Relaxed structures from a DFT study of interstitial Mn in Ge (Fd-3m)

They can include metastable forms and reference structures, such as a clean host or a free molecule. Learned potentials proposed many of the starting structures, and made any amorphous part.

A periodic cell (Ge256Mn, charge +1, net moment 4 μB), relaxed in r2SCAN:
257
Lattice="-11.3521 11.3521 11.3521 11.3521 -11.3521 11.3521 11.3521 11.3521 -11.3521" pbc="T T T"
Ge 12.758 9.937 -9.937
Ge 12.785 7.11 -7.11
Ge 9.912 9.957 -7.113
Ge 8.507 5.673 -5.673
Mn 11.345 5.67 -5.669
Ge 14.271 5.667 -5.667
Ge 11.343 8.597 -5.667
Ge 8.508 11.368 -5.677
Ge 7.077 9.951 -4.269
Ge 7.093 4.248 -4.248
Ge 12.873 4.211 -4.211
Ge 9.887 7.198 -4.211
Ge 2.835 2.836 -2.836
Ge 8.506 2.831 -2.831
Ge 14.244 2.778 -2.778
Ge 5.668 5.675 -2.84
Ge 11.348 5.673 -2.832
Ge 8.453 8.568 -2.778
Ge 5.667 11.361 -2.834
Ge 1.416 1.417 -1.417
Ge 7.088 1.413 -1.412
Ge 12.756 1.398 -1.397
Ge 18.449 1.421 -1.42
Ge 9.923 4.248 -1.417
Ge 4.254 4.253 -1.418
Ge 15.627 4.269 -1.402
Ge 1.419 7.095 -1.419
Ge 7.073 7.08 -1.397
Ge 12.776 7.101 -1.419
Ge 4.254 9.932 -1.42
Ge 9.945 9.951 -1.402
Ge 7.096 12.774 -1.42
Ge 4.261 15.606 -1.428
Ge 2.838 0 0
Ge 8.513 -0.002 0.002
Ge 14.194 -0.01 0.01
Ge 19.869 0.003 -0.002
Ge 0.001 2.842 -0.002
Ge 5.673 2.837 0.002
Ge 11.351 2.84 0.008
Ge 17.037 2.835 0.009
Ge 2.838 5.677 -0.001
Ge 8.515 5.675 0.008
Ge 14.188 5.676 0.006
Ge 0 8.514 0.001
Ge 5.665 8.518 0.01
Ge 11.352 8.512 0.006
Ge 2.837 11.351 -0.002
Ge 8.51 11.361 0.009
Ge 5.678 14.193 -0.002
Ge 2.842 17.027 -0.013
Ge 7.094 -1.421 1.421
Ge 12.769 -1.424 1.424
Ge 18.441 -1.412 1.412
Ge 4.254 1.418 1.421
Ge 9.929 1.418 1.421
Ge 15.608 1.42 1.421
Ge 1.419 4.258 1.418
Ge 7.093 4.253 1.421
Ge 12.77 4.258 1.424
Ge -1.416 7.095 1.421
Ge 4.251 7.094 1.424
Ge 9.933 7.095 1.424
Ge 1.421 9.932 1.419
Ge 7.096 9.932 1.421
Ge 4.264 12.766 1.412
Ge 1.437 15.588 1.396
Ge 4.261 18.434 1.415
Ge 2.855 -2.82 2.82
Ge 8.516 -2.837 2.837
Ge 14.188 -2.842 2.842
Ge 19.857 -2.831 2.832
Ge -0.002 0.013 2.833
Ge 5.675 0 2.837
Ge 11.352 0.001 2.838
Ge 17.026 0.002 2.839
Ge -2.838 2.842 2.84
Ge 2.838 2.841 2.837
Ge 8.511 2.836 2.841
Ge 14.19 2.838 2.841
Ge 0.002 5.676 2.838
Ge 5.676 5.677 2.838
Ge 11.35 5.674 2.842
Ge -2.839 8.512 2.838
Ge 2.834 8.513 2.842
Ge 8.514 8.515 2.841
Ge 14.186 8.511 2.839
Ge 0 11.347 2.84
Ge 5.678 11.351 2.839
Ge 2.844 14.182 2.832
Ge -0.01 17.019 2.756
Ge -1.466 15.563 4.155
Ge 4.279 15.589 4.239
Ge 7.1 -4.257 4.257
Ge 12.769 -4.259 4.259
Ge 18.447 -4.251 4.252
Ge 4.261 -1.415 4.27
Ge 9.933 -1.418 4.256
Ge 15.607 -1.418 4.254
Ge 1.418 1.425 4.257
Ge 7.093 1.417 4.26
Ge 12.77 1.419 4.257
Ge 18.44 1.428 4.255
Ge -1.418 4.26 4.256
Ge 4.257 4.258 4.256
Ge 9.93 4.255 4.258
Ge 15.607 4.26 4.257
Ge -4.258 7.095 4.257
Ge 1.416 7.094 4.259
Ge 7.094 7.095 4.257
Ge 12.768 7.093 4.259
Ge -1.419 9.928 4.257
Ge 4.257 9.932 4.254
Ge 9.936 9.931 4.257
Ge 1.424 12.771 4.252
Ge 7.104 12.764 4.255
Ge 8.518 -5.676 5.676
Ge 14.186 -5.678 5.678
Ge 5.688 -2.833 5.677
Ge 11.352 -2.838 5.674
Ge 17.022 -2.84 5.676
Ge 2.842 0.013 5.677
Ge 8.517 0.002 5.675
Ge 14.189 -0.001 5.675
Ge 0 2.842 5.676
Ge 5.678 2.842 5.675
Ge 11.353 2.839 5.675
Ge 17.025 2.844 5.676
Ge -2.838 5.677 5.675
Ge 2.838 5.677 5.674
Ge 8.514 5.678 5.675
Ge 14.19 5.678 5.676
Ge -5.676 8.515 5.675
Ge -0.003 8.511 5.678
Ge 5.675 8.514 5.675
Ge 11.354 8.514 5.676
Ge -2.837 11.345 5.677
Ge 2.835 11.347 5.676
Ge 8.519 11.349 5.676
Ge -0.004 14.184 5.68
Ge 5.691 14.185 5.675
Ge 7.101 -7.095 7.095
Ge 12.769 -7.097 7.097
Ge 9.935 -4.256 7.094
Ge 15.604 -4.257 7.095
Ge 4.28 -4.239 7.116
Ge 1.437 -1.396 7.116
Ge 7.103 -1.415 7.098
Ge 12.771 -1.421 7.092
Ge -1.42 1.426 7.095
Ge 4.261 1.428 7.098
Ge 9.935 1.42 7.093
Ge 15.605 1.423 7.091
Ge -4.256 4.259 7.093
Ge 1.419 4.26 7.094
Ge 7.096 4.26 7.093
Ge 12.771 4.258 7.093
Ge -7.095 7.096 7.094
Ge -1.422 7.094 7.097
Ge 4.255 7.095 7.092
Ge 9.934 7.096 7.093
Ge -4.259 9.931 7.099
Ge 1.418 9.928 7.095
Ge 7.098 9.93 7.091
Ge -7.098 12.77 7.099
Ge -1.429 12.77 7.104
Ge 4.275 12.754 7.083
Ge 8.518 -8.514 8.514
Ge 5.691 -5.675 8.519
Ge 11.352 -5.675 8.513
Ge 2.844 -2.831 8.523
Ge 8.517 -2.839 8.514
Ge 14.187 -2.837 8.514
Ge 0 0.015 8.52
Ge 5.678 0.003 8.511
Ge 11.352 -0.003 8.508
Ge -2.839 2.842 8.514
Ge 2.836 2.842 8.514
Ge 8.513 2.838 8.51
Ge 14.188 2.838 8.51
Ge -5.674 5.677 8.51
Ge 0.001 5.677 8.513
Ge 5.673 5.677 8.508
Ge 11.352 5.676 8.51
Ge -2.841 8.512 8.516
Ge 2.838 8.512 8.514
Ge 8.514 8.513 8.51
Ge -0.002 11.345 8.512
Ge 5.685 11.343 8.518
Ge -5.679 11.35 8.515
Ge 9.934 -7.092 9.932
Ge 7.104 -4.255 9.94
Ge 4.264 -1.412 9.939
Ge 9.937 -1.422 9.929
Ge 1.421 1.428 9.94
Ge 7.096 1.421 9.93
Ge 12.773 1.412 9.924
Ge -1.417 4.259 9.932
Ge 4.253 4.262 9.929
Ge 9.933 4.257 9.927
Ge -4.259 7.093 9.935
Ge 1.418 7.095 9.933
Ge 7.087 7.098 9.924
Ge 12.77 7.095 9.928
Ge -7.098 9.931 9.934
Ge -1.423 9.931 9.935
Ge 4.255 9.931 9.932
Ge 9.93 9.937 9.924
Ge 8.51 -0.009 11.343
Ge 5.667 2.835 11.343
Ge 11.352 2.833 11.337
Ge 8.508 5.677 11.337
Ge 5.674 8.514 11.35
Ge 11.35 8.519 11.34
Ge 8.519 -5.676 11.355
Ge 5.678 -2.839 11.353
Ge 2.837 0.002 11.353
Ge 0 2.844 11.355
Ge -2.835 5.677 11.35
Ge 2.837 5.677 11.353
Ge -5.677 8.515 11.352
Ge 0 8.515 11.351
Ge 9.912 7.113 12.748
Ge 9.93 -9.924 12.767
Ge 7.098 -7.091 12.775
Ge 4.257 -4.254 12.773
Ge 1.421 -1.418 12.773
Ge 7.096 -1.421 12.772
Ge -1.415 1.423 12.775
Ge 4.254 1.42 12.772
Ge 9.945 1.402 12.753
Ge -4.249 4.254 12.767
Ge 1.419 4.26 12.773
Ge 7.077 4.269 12.753
Ge -1.419 7.096 12.77
Ge 4.255 7.098 12.771
Ge 8.453 2.778 14.136
Ge 5.675 -5.675 14.19
Ge 0 -0.001 14.19
Ge 5.665 -0.01 14.186
Ge -2.835 2.838 14.192
Ge 2.835 2.838 14.19
Ge -5.664 5.675 14.186
Ge 0 5.678 14.19
Ge 5.67 5.676 14.192
Ge 4.251 -1.424 15.611
Ge 1.419 1.419 15.609
Ge 7.073 1.398 15.624
Ge -1.417 4.258 15.609
Ge 4.251 4.258 15.609
Ge 2.838 0.001 17.028
Ge 0 2.839 17.027
Ge 5.668 2.84 17.029
Ge 1.419 -1.418 18.446
Ge -1.418 1.42 18.445
Ge 2.838 -2.837 19.864
Ge 0.001 0.002 19.862
